Relaxed surfaces of Ti3SnN2 (P63/mmc)

Miller indices refer to the conventional cell with roughly a = 3.1 Å, c = 18.4 Å. A slab's termination, or an adsorbate's site, needn't be the most stable one. Unless it was free, the lattice is the bulk crystal's, which may come from another functional.

A (10-10) slab (16 N, 8 Sn and 24 Ti atoms), relaxed in RPBE with the first 32 atoms held:
48
Lattice="3.1049 0 0 0 18.8064 0 0 0 28.1446" pbc="T T F"
Ti 0 2.339 10.935
Ti 0 7.064 10.935
N 0 10.645 10.935
N 0 17.564 10.935
N 1.552 1.242 11.832
N 1.552 8.161 11.832
Ti 1.552 11.742 11.832
Ti 1.552 16.468 11.832
Ti 0 0 12.728
Sn 0 4.702 12.728
Ti 0 9.403 12.728
Sn 0 14.105 12.728
Ti 1.552 2.339 13.624
Ti 1.552 7.064 13.624
N 1.552 10.645 13.624
N 1.552 17.564 13.624
N 0 1.242 14.52
N 0 8.161 14.52
Ti 0 11.742 14.52
Ti 0 16.468 14.52
Ti 1.552 0 15.417
Sn 1.552 4.702 15.417
Ti 1.552 9.403 15.417
Sn 1.552 14.105 15.417
Ti 0 2.339 16.313
Ti 0 7.064 16.313
N 0 10.645 16.313
N 0 17.564 16.313
N 1.552 1.242 17.209
N 1.552 8.161 17.209
Ti 1.552 11.742 17.209
Ti 1.552 16.468 17.209
Sn 0 4.702 7.085
Ti 1.552 2.292 8.443
Ti 1.552 7.111 8.443
N 0 1.147 9.108
N 0 8.256 9.108
Sn 1.552 4.702 9.919
Ti 1.552 0.052 10.185
Ti 1.552 9.351 10.185
Ti 0 9.456 17.96
Ti 0 18.754 17.96
Sn 0 14.105 18.226
N 1.552 10.55 19.037
N 1.552 17.659 19.037
Ti 0 11.695 19.701
Ti 0 16.515 19.701
Sn 1.552 14.105 21.059

A (10-10) slab (16 N, 8 Sn and 24 Ti atoms), relaxed in RPBE with the first 24 atoms held:
48
Lattice="3.1049 0 0 0 18.8064 0 0 0 28.1446" pbc="T T F"
Sn 0 4.702 5.835
Ti 1.552 2.292 7.193
Ti 1.552 7.111 7.193
N 0 1.147 7.858
N 0 8.256 7.858
Sn 1.552 4.702 8.669
Ti 1.552 0.052 8.935
Ti 1.552 9.351 8.935
Ti 0 2.339 9.685
Ti 0 7.064 9.685
N 0 10.645 9.685
N 0 17.564 9.685
N 1.552 1.242 10.582
N 1.552 8.161 10.582
Ti 1.552 11.742 10.582
Ti 1.552 16.468 10.582
Ti 0 0 11.478
Sn 0 4.702 11.478
Ti 0 9.403 11.478
Sn 0 14.105 11.478
Ti 1.552 2.339 12.374
Ti 1.552 7.064 12.374
N 1.552 10.645 12.374
N 1.552 17.564 12.374
N 0 1.243 13.296
N 0 8.16 13.296
Ti 0 11.761 13.28
Ti 0 16.449 13.28
Ti 1.552 9.449 14.107
Ti 1.552 18.761 14.107
Sn 1.552 14.105 14.196
Sn 1.552 4.702 14.629
N 0 10.666 15.017
N 0 17.544 15.017
Ti 0 2.222 15.078
Ti 0 7.181 15.078
Ti 1.552 11.801 15.926
Ti 1.552 16.408 15.926
N 1.552 1.213 15.955
N 1.552 8.19 15.955
Ti 0 9.516 16.689
Ti 0 18.694 16.689
Sn 0 14.105 16.99
N 1.552 10.586 17.763
N 1.552 17.624 17.763
Ti 0 11.715 18.44
Ti 0 16.495 18.44
Sn 1.552 14.105 19.821

A (10-10) slab with H added as an adsorbate (1 H, 32 N, 16 Sn and 48 Ti atoms), relaxed in RPBE with the first 48 atoms held:
97
Lattice="6.2098 0 0 0 18.8064 0 0 0 28.1446" pbc="T T F"
Sn 0 4.702 5.835
Sn 3.105 4.702 5.835
Ti 1.552 2.292 7.193
Ti 4.657 2.292 7.193
Ti 1.552 7.111 7.193
Ti 4.657 7.111 7.193
N 0 1.147 7.858
N 3.105 1.147 7.858
N 0 8.256 7.858
N 3.105 8.256 7.858
Sn 1.552 4.702 8.669
Sn 4.657 4.702 8.669
Ti 1.552 0.052 8.935
Ti 4.657 0.052 8.935
Ti 1.552 9.351 8.935
Ti 4.657 9.351 8.935
Ti 0 2.339 9.685
Ti 3.105 2.339 9.685
Ti 0 7.064 9.685
Ti 3.105 7.064 9.685
N 0 10.645 9.685
N 3.105 10.645 9.685
N 0 17.564 9.685
N 3.105 17.564 9.685
N 1.552 1.242 10.582
N 4.657 1.242 10.582
N 1.552 8.161 10.582
N 4.657 8.161 10.582
Ti 1.552 11.742 10.582
Ti 4.657 11.742 10.582
Ti 1.552 16.468 10.582
Ti 4.657 16.468 10.582
Ti 0 0 11.478
Ti 3.105 0 11.478
Sn 0 4.702 11.478
Sn 3.105 4.702 11.478
Ti 0 9.403 11.478
Ti 3.105 9.403 11.478
Sn 0 14.105 11.478
Sn 3.105 14.105 11.478
Ti 1.552 2.339 12.374
Ti 4.657 2.339 12.374
Ti 1.552 7.064 12.374
Ti 4.657 7.064 12.374
N 1.552 10.645 12.374
N 4.657 10.645 12.374
N 1.552 17.564 12.374
N 4.657 17.564 12.374
N 0.001 1.239 13.288
N 3.104 1.239 13.288
N 0 8.162 13.288
N 3.105 8.162 13.288
Ti 0.001 11.764 13.285
Ti 3.104 11.764 13.285
Ti 3.106 16.446 13.292
Ti 6.209 16.446 13.292
Ti 1.552 9.448 14.103
Ti 4.657 9.448 14.102
Ti 1.552 18.761 14.102
Ti 4.657 18.769 14.1
Sn 4.657 14.104 14.239
Sn 1.552 14.11 14.257
Sn 1.552 4.704 14.592
Sn 4.657 4.704 14.617
N 0.001 10.665 15.016
N 3.104 10.665 15.016
N 0.004 17.54 15.024
N 3.101 17.54 15.024
Ti 0.001 2.24 15.055
Ti 3.104 2.24 15.055
Ti 3.107 7.169 15.061
Ti 6.208 7.169 15.061
N 1.552 1.238 15.936
N 4.657 1.238 15.924
N 1.552 8.168 15.935
N 4.657 8.173 15.939
Ti 1.552 11.796 15.947
Ti 4.657 11.797 15.937
Ti 1.552 16.416 15.967
Ti 4.657 16.412 15.955
Ti 0.005 9.486 16.67
Ti 3.1 9.486 16.67
Ti 0.007 18.721 16.665
Ti 3.098 18.721 16.665
Sn 3.119 14.117 17.128
Sn 6.195 14.117 17.128
N 4.657 10.545 17.736
N 4.657 17.717 17.671
N 1.552 10.522 17.757
N 1.552 17.65 17.782
Ti 3.111 11.646 18.436
Ti 6.204 11.646 18.436
Ti 3.179 16.589 18.496
Ti 6.136 16.589 18.496
H 4.657 16.433 19.744
Sn 1.552 14.066 19.913
Sn 4.657 13.608 20.216

A (10-10) slab with H added as an adsorbate (1 H, 32 N, 16 Sn and 48 Ti atoms), relaxed in RPBE with the first 48 atoms held:
97
Lattice="6.2098 0 0 0 18.8064 0 0 0 28.1446" pbc="T T F"
Sn 0 4.702 5.835
Sn 3.105 4.702 5.835
Ti 1.552 2.292 7.193
Ti 4.657 2.292 7.193
Ti 1.552 7.111 7.193
Ti 4.657 7.111 7.193
N 0 1.147 7.858
N 3.105 1.147 7.858
N 0 8.256 7.858
N 3.105 8.256 7.858
Sn 1.552 4.702 8.669
Sn 4.657 4.702 8.669
Ti 1.552 0.052 8.935
Ti 4.657 0.052 8.935
Ti 1.552 9.351 8.935
Ti 4.657 9.351 8.935
Ti 0 2.339 9.685
Ti 3.105 2.339 9.685
Ti 0 7.064 9.685
Ti 3.105 7.064 9.685
N 0 10.645 9.685
N 3.105 10.645 9.685
N 0 17.564 9.685
N 3.105 17.564 9.685
N 1.552 1.242 10.582
N 4.657 1.242 10.582
N 1.552 8.161 10.582
N 4.657 8.161 10.582
Ti 1.552 11.742 10.582
Ti 4.657 11.742 10.582
Ti 1.552 16.468 10.582
Ti 4.657 16.468 10.582
Ti 0 0 11.478
Ti 3.105 0 11.478
Sn 0 4.702 11.478
Sn 3.105 4.702 11.478
Ti 0 9.403 11.478
Ti 3.105 9.403 11.478
Sn 0 14.105 11.478
Sn 3.105 14.105 11.478
Ti 1.552 2.339 12.374
Ti 4.657 2.339 12.374
Ti 1.552 7.064 12.374
Ti 4.657 7.064 12.374
N 1.552 10.645 12.374
N 4.657 10.645 12.374
N 1.552 17.564 12.374
N 4.657 17.564 12.374
N 0 1.242 13.298
N 3.105 1.243 13.296
N 0 8.162 13.294
N 3.105 8.16 13.296
Ti 0 11.765 13.282
Ti 3.105 11.759 13.276
Ti 3.105 16.447 13.271
Ti 0 16.45 13.278
Ti 1.552 9.451 14.107
Ti 4.657 9.451 14.107
Ti 1.553 18.754 14.113
Ti 4.657 18.754 14.113
Sn 1.55 14.107 14.207
Sn 4.66 14.107 14.207
Sn 1.553 4.702 14.626
Sn 4.657 4.702 14.626
N 0 10.67 15.015
N 3.105 10.674 15.019
N 0 17.535 15.027
N 3.105 17.536 15.011
Ti 0 2.219 15.081
Ti 3.105 2.22 15.079
Ti 0 7.184 15.078
Ti 3.105 7.184 15.08
Ti 1.549 11.811 15.928
Ti 4.66 11.811 15.928
Ti 1.564 16.416 15.92
Ti 4.646 16.416 15.92
N 1.553 1.215 15.953
N 4.657 1.215 15.953
N 1.552 8.191 15.954
N 4.658 8.191 15.954
Ti 0 9.518 16.686
Ti 3.105 9.518 16.687
Ti 0 18.693 16.701
Ti 3.105 18.7 16.688
Sn 3.105 14.11 16.994
Sn 0 14.166 17.059
N 1.552 17.62 17.746
N 4.658 17.62 17.746
N 1.554 10.588 17.758
N 4.656 10.588 17.758
Ti 0 11.718 18.429
Ti 3.105 11.719 18.435
Ti 3.105 16.491 18.43
Ti 0 16.632 18.63
Sn 1.548 14.077 19.847
Sn 4.662 14.077 19.847
H 0 17.431 20.198

A (10-10) slab (32 N, 16 Sn and 48 Ti atoms), relaxed in RPBE with the first 48 atoms held:
96
Lattice="6.2098 0 0 0 18.8064 0 0 0 28.1446" pbc="T T F"
Sn 0 4.702 5.835
Sn 3.105 4.702 5.835
Ti 1.552 2.292 7.193
Ti 4.657 2.292 7.193
Ti 1.552 7.111 7.193
Ti 4.657 7.111 7.193
N 0 1.147 7.858
N 3.105 1.147 7.858
N 0 8.256 7.858
N 3.105 8.256 7.858
Sn 1.552 4.702 8.669
Sn 4.657 4.702 8.669
Ti 1.552 0.052 8.935
Ti 4.657 0.052 8.935
Ti 1.552 9.351 8.935
Ti 4.657 9.351 8.935
Ti 0 2.339 9.685
Ti 3.105 2.339 9.685
Ti 0 7.064 9.685
Ti 3.105 7.064 9.685
N 0 10.645 9.685
N 3.105 10.645 9.685
N 0 17.564 9.685
N 3.105 17.564 9.685
N 1.552 1.242 10.582
N 4.657 1.242 10.582
N 1.552 8.161 10.582
N 4.657 8.161 10.582
Ti 1.552 11.742 10.582
Ti 4.657 11.742 10.582
Ti 1.552 16.468 10.582
Ti 4.657 16.468 10.582
Ti 0 0 11.478
Ti 3.105 0 11.478
Sn 0 4.702 11.478
Sn 3.105 4.702 11.478
Ti 0 9.403 11.478
Ti 3.105 9.403 11.478
Sn 0 14.105 11.478
Sn 3.105 14.105 11.478
Ti 1.552 2.339 12.374
Ti 4.657 2.339 12.374
Ti 1.552 7.064 12.374
Ti 4.657 7.064 12.374
N 1.552 10.645 12.374
N 4.657 10.645 12.374
N 1.552 17.564 12.374
N 4.657 17.564 12.374
N 0 1.244 13.296
N 3.105 1.244 13.296
N 0 8.16 13.295
N 3.105 8.16 13.295
Ti 0 11.76 13.28
Ti 3.105 11.76 13.28
Ti 0 16.45 13.28
Ti 3.105 16.45 13.28
Ti 1.552 9.449 14.107
Ti 4.657 9.449 14.107
Ti 1.552 18.761 14.107
Ti 4.657 18.761 14.108
Sn 1.552 14.105 14.197
Sn 4.657 14.105 14.197
Sn 1.552 4.703 14.628
Sn 4.657 4.703 14.633
N 0 10.667 15.017
N 3.105 10.667 15.017
N 0 17.543 15.017
N 3.105 17.543 15.017
Ti 0 2.222 15.079
Ti 3.105 2.222 15.079
Ti 0 7.183 15.08
Ti 3.105 7.183 15.08
Ti 1.552 11.801 15.928
Ti 4.657 11.8 15.928
Ti 1.552 16.41 15.928
Ti 4.657 16.41 15.928
N 1.552 1.214 15.956
N 4.657 1.214 15.956
N 1.552 8.19 15.957
N 4.657 8.191 15.957
Ti 0.001 9.516 16.691
Ti 3.104 9.516 16.691
Ti 3.106 18.695 16.69
Ti 6.209 18.695 16.69
Sn 0 14.105 16.991
Sn 3.105 14.105 16.991
N 1.552 10.586 17.765
N 4.657 10.586 17.765
N 1.552 17.625 17.765
N 4.657 17.625 17.763
Ti 0 11.717 18.439
Ti 3.105 11.717 18.439
Ti 3.106 16.495 18.437
Ti 6.209 16.495 18.437
Sn 1.552 14.107 19.821
Sn 4.657 14.11 19.818
